Relaxed structures: SrH2S2

In SrH2S2, every Sr atom was replaced by Ca or Pb. Each began in the structure of SrH2S2, and the atoms and the lattice relaxed within its symmetry.

SrH2S2 (P-3m1), relaxed in r2SCAN+rVV10 (our DFT code):
{"group": "P-3m1", "cell": {"a": 4.621, "c": 5.838}, "sites": [["H", "2d", "1/3", "2/3", 0.4661], ["S", "2d", "1/3", "2/3", 0.2361], ["Sr", "1a", 0, 0, 0]]}

SrH2S2 (P-3m1), relaxed in rVV10 (our DFT code):
{"group": "P-3m1", "cell": {"a": 4.646, "c": 5.788}, "sites": [["H", "2d", "1/3", "2/3", 0.4717], ["S", "2d", "1/3", "2/3", 0.2378], ["Sr", "1a", 0, 0, 0]]}

SrH2S2 (P-3m1), relaxed in LDA (VASP):
{"group": "P-3m1", "cell": {"a": 4.529, "c": 5.621}, "sites": [["H", "2d", "1/3", "2/3", 0.4826], ["S", "2d", "1/3", "2/3", 0.2409], ["Sr", "1a", 0, 0, 0]]}

SrH2S2 (P-3m1), relaxed in r2SCAN+rVV10+SOC (our DFT code):
{"group": "P-3m1", "cell": {"a": 4.621, "c": 5.838}, "sites": [["H", "2d", "1/3", "2/3", 0.4661], ["S", "2d", "1/3", "2/3", 0.236], ["Sr", "1a", 0, 0, 0]]}

SrH2S2 (P-3m1), relaxed in vdW-DF (SIESTA):
{"group": "P-3m1", "cell": {"a": 4.748, "c": 5.933}, "sites": [["H", "2d", "1/3", "2/3", 0.4612], ["S", "2d", "1/3", "2/3", 0.2301], ["Sr", "1a", 0, 0, 0]]}

CaH2S2 (P-3m1), relaxed in r2SCAN+rVV10 (our DFT code):
{"group": "P-3m1", "cell": {"a": 4.339, "c": 5.821}, "sites": [["Ca", "1a", 0, 0, 0], ["H", "2d", "1/3", "2/3", 0.4609], ["S", "2d", "1/3", "2/3", 0.2301]]}

CaH2S2 (P-3m1), relaxed in rVV10 (our DFT code):
{"group": "P-3m1", "cell": {"a": 4.365, "c": 5.796}, "sites": [["Ca", "1a", 0, 0, 0], ["H", "2d", "1/3", "2/3", 0.4644], ["S", "2d", "1/3", "2/3", 0.2308]]}

CaH2S2 (P-3m1), relaxed in r2SCAN+rVV10+SOC (our DFT code):
{"group": "P-3m1", "cell": {"a": 4.339, "c": 5.82}, "sites": [["Ca", "1a", 0, 0, 0], ["H", "2d", "1/3", "2/3", 0.4609], ["S", "2d", "1/3", "2/3", 0.2301]]}

CaH2S2 (P-3m1), relaxed in vdW-DF (SIESTA):
{"group": "P-3m1", "cell": {"a": 4.447, "c": 6.065}, "sites": [["Ca", "1a", 0, 0, 0], ["H", "2d", "1/3", "2/3", 0.4463], ["S", "2d", "1/3", "2/3", 0.2204]]}

PbH2S2 (P-3m1), unstable to distortion according to a learned potential, relaxed in r2SCAN+rVV10 (our DFT code):
{"group": "P-3m1", "cell": {"a": 4.614, "c": 5.63}, "sites": [["H", "2d", "1/3", "2/3", 0.4786], ["Pb", "1a", 0, 0, 0], ["S", "2d", "1/3", "2/3", 0.2394]]}

PbH2S2 (P-3m1), unstable to distortion according to a learned potential, relaxed in rVV10 (our DFT code):
{"group": "P-3m1", "cell": {"a": 4.674, "c": 5.607}, "sites": [["H", "2d", "1/3", "2/3", 0.4843], ["Pb", "1a", 0, 0, 0], ["S", "2d", "1/3", "2/3", 0.2422]]}

PbH2S2 (P-3m1), unstable to distortion according to a learned potential, relaxed in LDA (VASP):
{"group": "P-3m1", "cell": {"a": 4.521, "c": 5.476}, "sites": [["H", "2d", "1/3", "2/3", 0.4934], ["Pb", "1a", 0, 0, 0], ["S", "2d", "1/3", "2/3", 0.2442]]}

PbH2S2 (P-3m1), unstable to distortion according to a learned potential, relaxed in r2SCAN+rVV10+SOC (our DFT code):
{"group": "P-3m1", "cell": {"a": 4.616, "c": 5.613}, "sites": [["H", "2d", "1/3", "2/3", 0.4793], ["Pb", "1a", 0, 0, 0], ["S", "2d", "1/3", "2/3", 0.2392]]}

PbH2S2 (P-3m1), unstable to distortion according to a learned potential, relaxed in vdW-DF (SIESTA):
{"group": "P-3m1", "cell": {"a": 4.794, "c": 5.781}, "sites": [["H", "2d", "1/3", "2/3", 0.4698], ["Pb", "1a", 0, 0, 0], ["S", "2d", "1/3", "2/3", 0.2318]]}

CaH2S2 (P-3m1), held on the lattice of SrH2S2, relaxed in r2SCAN+rVV10 (our DFT code):
{"group": "P-3m1", "cell": {"a": 4.621, "c": 5.838}, "sites": [["Ca", "1a", 0, 0, 0], ["H", "2d", "1/3", "2/3", 0.4445], ["S", "2d", "1/3", "2/3", 0.2141]]}

CaH2S2 (P-3m1), held on the lattice of SrH2S2, relaxed in rVV10 (our DFT code):
{"group": "P-3m1", "cell": {"a": 4.646, "c": 5.789}, "sites": [["Ca", "1a", 0, 0, 0], ["H", "2d", "1/3", "2/3", 0.4495], ["S", "2d", "1/3", "2/3", 0.2154]]}

CaH2S2 (P-3m1), held on the lattice of SrH2S2, relaxed in r2SCAN+rVV10+SOC (our DFT code):
{"group": "P-3m1", "cell": {"a": 4.621, "c": 5.838}, "sites": [["Ca", "1a", 0, 0, 0], ["H", "2d", "1/3", "2/3", 0.4445], ["S", "2d", "1/3", "2/3", 0.2141]]}

CaH2S2 (P-3m1), held on the lattice of SrH2S2, relaxed in vdW-DF (SIESTA):
{"group": "P-3m1", "cell": {"a": 4.748, "c": 5.932}, "sites": [["Ca", "1a", 0, 0, 0], ["H", "2d", "1/3", "2/3", 0.4403], ["S", "2d", "1/3", "2/3", 0.2087]]}
